Relaxed structures: P4/mmm MnIr(110) on Pnma Ir3Si4(100)

3 cells of MnIr(110) on 2 of Ir3Si4(100), with [001] along [010]; the film is strained by +2.6% and +0.0% in the plane and −1.4% along its normal. The learned potential PET-MAD placed the film on the substrate, for up to three pairs of terminations. DFT then relaxed up to 6 Å on each side of the interface, with the rest of the substrate held and the rest of the film rigid, and the same atoms of each slab alone.

The interface (42 Ir, 18 Mn and 32 Si atoms), relaxed in r2SCAN+rVV10:
92
Lattice="3.691 0 0 0 11.5802 0 0 0 43.2" pbc="T T F"
Si 2.763 1.752 7.135
Si 2.763 7.542 7.135
Ir 2.76 5.164 8.02
Ir 2.76 10.954 8.02
Ir 0.917 2.943 8.067
Ir 0.917 8.733 8.067
Si 0.915 0.625 8.461
Si 0.915 6.415 8.461
Si 2.765 3.32 9.592
Si 2.765 9.11 9.592
Si 2.766 0.152 10.306
Si 2.766 5.943 10.306
Ir 0.921 1.72 10.695
Ir 0.921 7.51 10.695
Ir 2.767 4.027 11.871
Ir 2.767 9.817 11.871
Si 0.923 5.638 12.216
Si 0.923 11.428 12.216
Si 0.923 2.448 12.99
Si 0.923 8.238 12.99
Si 2.768 5.144 13.988
Si 2.768 10.934 13.988
Ir 0.923 0.62 14.56
Ir 2.768 2.897 14.601
Ir 0.923 6.41 14.56
Ir 2.768 8.687 14.601
Si 0.923 4.149 15.617
Si 0.923 9.939 15.617
Si 2.768 1.254 16.37
Si 2.768 7.044 16.37
Ir 0.923 0.002 17.386
Ir 2.768 3.515 17.427
Ir 0.923 5.792 17.386
Ir 2.768 9.306 17.427
Si 0.923 2.249 17.999
Si 0.923 8.039 17.999
Si 2.768 5.343 18.997
Si 2.768 11.133 18.997
Si 2.768 2.713 19.829
Si 2.768 8.534 19.76
Ir 0.923 6.932 20.052
Ir 0.923 1.12 20.159
Ir 2.769 4.59 21.27
Ir 2.768 10.48 21.289
Si 0.923 8.871 21.551
Si 0.923 3.026 21.87
Si 0.924 6.052 22.269
Si 0.923 0.466 22.517
Si 2.769 9.288 23.375
Ir 2.769 5.75 23.813
Ir 0.923 8.011 23.787
Si 2.77 3.484 24.122
Ir 0.924 2.14 24.206
Ir 2.769 11.502 24.157
Si 0.924 10.052 24.994
Si 0.924 6.096 25.2
Ir 2.77 2.169 26.369
Mn 0.925 0.413 26.473
Mn 0.925 3.999 26.507
Ir 2.77 6.095 26.61
Mn 0.924 8.103 26.625
Ir 2.77 9.998 26.586
Ir 2.77 0.336 28.423
Mn 0.925 2.224 28.42
Ir 2.771 4.124 28.404
Mn 0.925 6.087 28.513
Ir 2.77 8.043 28.46
Mn 0.925 9.979 28.512
Mn 0.925 0.324 30.359
Ir 2.77 2.235 30.351
Mn 0.925 4.144 30.357
Ir 2.77 6.079 30.372
Mn 0.925 8.029 30.383
Ir 2.77 9.97 30.375
Ir 2.77 0.303 32.273
Mn 0.925 2.233 32.273
Ir 2.77 4.163 32.273
Mn 0.925 6.093 32.273
Ir 2.77 8.023 32.273
Mn 0.925 9.953 32.273
Mn 0.925 0.303 34.174
Ir 2.77 2.233 34.174
Mn 0.925 4.163 34.174
Ir 2.77 6.093 34.174
Mn 0.925 8.023 34.174
Ir 2.77 9.953 34.174
Ir 2.77 0.303 36.076
Mn 0.925 2.233 36.076
Ir 2.77 4.163 36.076
Mn 0.925 6.093 36.076
Ir 2.77 8.023 36.076
Mn 0.925 9.953 36.076

The strained slab of P4/mmm MnIr(110) alone (18 Ir and 18 Mn atoms), relaxed in r2SCAN+rVV10:
36
Lattice="3.691 0 0 0 11.5802 0 0 0 23.04" pbc="T T F"
Mn 0.926 0.319 6.71
Mn 0.926 4.179 6.71
Mn 0.926 8.039 6.71
Ir 2.771 2.249 6.802
Ir 2.771 6.109 6.802
Ir 2.771 9.969 6.802
Ir 2.771 0.319 8.646
Ir 2.771 4.179 8.646
Ir 2.771 8.039 8.646
Mn 0.925 2.249 8.663
Mn 0.925 6.109 8.663
Mn 0.925 9.969 8.663
Mn 0.925 0.319 10.557
Ir 2.771 2.249 10.569
Mn 0.925 4.179 10.557
Ir 2.771 6.109 10.569
Mn 0.925 8.039 10.557
Ir 2.771 9.969 10.569
Ir 2.771 0.319 12.471
Mn 0.925 2.249 12.471
Ir 2.771 4.179 12.471
Mn 0.925 6.109 12.471
Ir 2.771 8.039 12.471
Mn 0.925 9.969 12.471
Mn 0.925 0.319 14.372
Ir 2.771 2.249 14.372
Mn 0.925 4.179 14.372
Ir 2.771 6.109 14.372
Mn 0.925 8.039 14.372
Ir 2.771 9.969 14.372
Ir 2.771 0.319 16.273
Mn 0.925 2.249 16.273
Ir 2.771 4.179 16.273
Mn 0.925 6.109 16.273
Ir 2.771 8.039 16.273
Mn 0.925 9.969 16.273

The interface (42 Ir, 18 Mn and 32 Si atoms), relaxed in r2SCAN+rVV10:
92
Lattice="3.691 0 0 0 11.5802 0 0 0 43.2" pbc="T T F"
Si 0.919 0.451 7.006
Si 0.919 6.241 7.006
Si 2.765 3.456 7.915
Si 2.765 9.246 7.915
Ir 2.764 5.743 8.489
Ir 2.764 11.533 8.489
Ir 0.918 2.203 8.566
Ir 0.918 7.993 8.566
Si 0.918 4.491 9.5
Si 0.918 10.281 9.5
Si 2.765 1.642 10.284
Si 2.765 7.432 10.284
Ir 0.918 2.914 11.346
Ir 2.766 5.169 11.339
Ir 0.918 8.704 11.346
Ir 2.766 10.959 11.339
Si 0.921 0.644 11.908
Si 0.921 6.434 11.908
Si 2.768 3.342 12.917
Si 2.768 9.132 12.917
Si 2.768 0.152 13.691
Si 2.768 5.942 13.691
Ir 0.923 1.764 14.036
Ir 0.923 7.555 14.036
Ir 2.768 4.026 15.22
Ir 2.768 9.816 15.22
Si 0.923 5.638 15.565
Si 0.923 11.428 15.565
Si 0.923 2.448 16.339
Si 0.923 8.238 16.339
Si 2.768 5.144 17.337
Si 2.768 10.934 17.337
Ir 0.923 0.62 17.91
Ir 0.923 6.41 17.91
Ir 2.768 2.897 17.95
Ir 2.768 8.687 17.95
Si 0.923 4.149 18.966
Si 0.923 9.939 18.966
Si 2.776 1.267 19.744
Si 2.764 7.045 19.747
Ir 2.839 3.522 20.749
Ir 0.892 0.002 20.751
Ir 0.962 5.782 20.751
Ir 2.687 9.306 20.756
Si 1.015 2.253 21.369
Si 0.815 8.026 21.377
Si 2.753 11.139 22.344
Si 2.802 5.341 22.362
Si 3.055 2.798 23.098
Si 2.441 8.622 23.119
Ir 1.228 1.257 23.496
Ir 0.569 7.109 23.529
Ir 3.301 4.662 24.575
Ir 2.21 10.563 24.564
Si 0.358 9.018 24.942
Si 1.439 3.172 24.958
Ir 1.695 1.172 26.351
Mn 3.543 6.871 26.422
Ir 1.611 5.002 26.643
Ir 1.82 8.848 26.713
Mn 3.655 10.855 26.664
Mn 3.477 3.068 26.761
Mn 3.586 1.159 28.481
Ir 1.685 3.078 28.529
Mn 3.548 5.029 28.546
Ir 1.744 6.928 28.5
Ir 1.774 10.848 28.5
Mn 3.644 8.864 28.566
Ir 1.742 1.156 30.425
Mn 3.567 3.085 30.444
Mn 3.584 6.942 30.423
Ir 1.758 8.877 30.439
Mn 3.6 10.812 30.432
Ir 1.723 5.016 30.453
Mn 3.585 1.154 32.344
Ir 1.74 3.084 32.344
Mn 3.585 5.014 32.344
Ir 1.74 6.944 32.344
Mn 3.585 8.874 32.344
Ir 1.74 10.805 32.344
Ir 1.74 1.154 34.245
Mn 3.585 3.084 34.245
Ir 1.74 5.014 34.245
Mn 3.585 6.944 34.245
Ir 1.74 8.874 34.245
Mn 3.585 10.805 34.245
Mn 3.585 1.154 36.146
Ir 1.74 3.084 36.146
Mn 3.585 5.014 36.146
Ir 1.74 6.944 36.146
Mn 3.585 8.874 36.146
Ir 1.74 10.805 36.146

The interface (42 Ir, 18 Mn and 32 Si atoms), relaxed in r2SCAN+rVV10:
92
Lattice="3.691 0 0 0 11.5802 0 0 0 43.2" pbc="T T F"
Si 2.769 2.576 7.161
Si 2.769 8.366 7.161
Ir 0.922 1.188 7.5
Ir 0.922 6.978 7.5
Ir 2.767 4.546 8.556
Ir 2.767 10.336 8.556
Si 0.922 3.057 8.895
Si 0.922 8.847 8.895
Si 0.924 0.388 9.664
Si 0.924 6.178 9.664
Si 2.769 3.535 10.664
Si 2.769 9.325 10.664
Ir 0.922 2.257 11.248
Ir 0.922 8.047 11.248
Ir 2.766 0.01 11.286
Ir 2.766 5.8 11.286
Si 0.923 4.536 12.292
Si 0.923 10.326 12.292
Si 2.768 1.641 13.045
Si 2.768 7.431 13.045
Ir 0.923 2.893 14.061
Ir 2.768 5.17 14.102
Ir 0.923 8.683 14.061
Ir 2.768 10.96 14.102
Si 0.923 0.646 14.674
Si 0.923 6.436 14.674
Si 2.768 3.342 15.672
Si 2.768 9.132 15.672
Si 2.768 0.152 16.446
Si 2.768 5.942 16.446
Ir 0.923 1.764 16.791
Ir 0.923 7.555 16.791
Ir 2.768 4.026 17.976
Ir 2.768 9.816 17.976
Si 0.923 5.638 18.32
Si 0.923 11.428 18.32
Si 0.923 2.448 19.095
Si 0.923 8.238 19.095
Si 2.791 5.139 20.11
Si 2.75 10.938 20.116
Ir 0.947 6.407 20.624
Ir 0.906 0.617 20.671
Ir 2.762 2.886 20.698
Ir 2.774 8.685 20.673
Si 0.944 4.117 21.735
Si 0.891 9.925 21.739
Si 2.949 7.106 22.498
Si 2.64 1.308 22.568
Ir 1.182 5.822 23.379
Ir 0.74 0.036 23.487
Ir 2.842 3.534 23.47
Ir 2.596 9.309 23.456
Si 0.934 2.324 24.328
Si 0.771 8.07 24.342
Si 3.244 5.418 24.903
Si 2.41 11.084 24.977
Ir 0.096 3.393 26.347
Mn 2.149 9.037 26.351
Mn 2.068 1.532 26.538
Ir 0.225 7.203 26.486
Ir 0.414 11.098 26.452
Mn 1.883 5.284 26.666
Ir 0.268 9.165 28.333
Ir 0.218 1.448 28.376
Mn 2.01 3.358 28.398
Ir 0.13 5.264 28.426
Mn 2.063 7.239 28.416
Mn 2.131 11.076 28.419
Mn 2.061 1.429 30.317
Ir 0.195 3.345 30.323
Mn 2.031 5.289 30.331
Ir 0.211 7.228 30.313
Mn 2.076 9.15 30.298
Ir 0.238 11.077 30.309
Ir 0.213 1.427 32.223
Mn 2.058 3.357 32.223
Ir 0.213 5.287 32.223
Mn 2.058 7.217 32.223
Ir 0.213 9.147 32.223
Mn 2.058 11.077 32.223
Mn 2.058 1.427 34.125
Ir 0.213 3.357 34.125
Mn 2.058 5.287 34.125
Ir 0.213 7.217 34.125
Mn 2.058 9.147 34.125
Ir 0.213 11.077 34.125
Ir 0.213 1.427 36.026
Mn 2.058 3.357 36.026
Ir 0.213 5.287 36.026
Mn 2.058 7.217 36.026
Ir 0.213 9.147 36.026
Mn 2.058 11.077 36.026
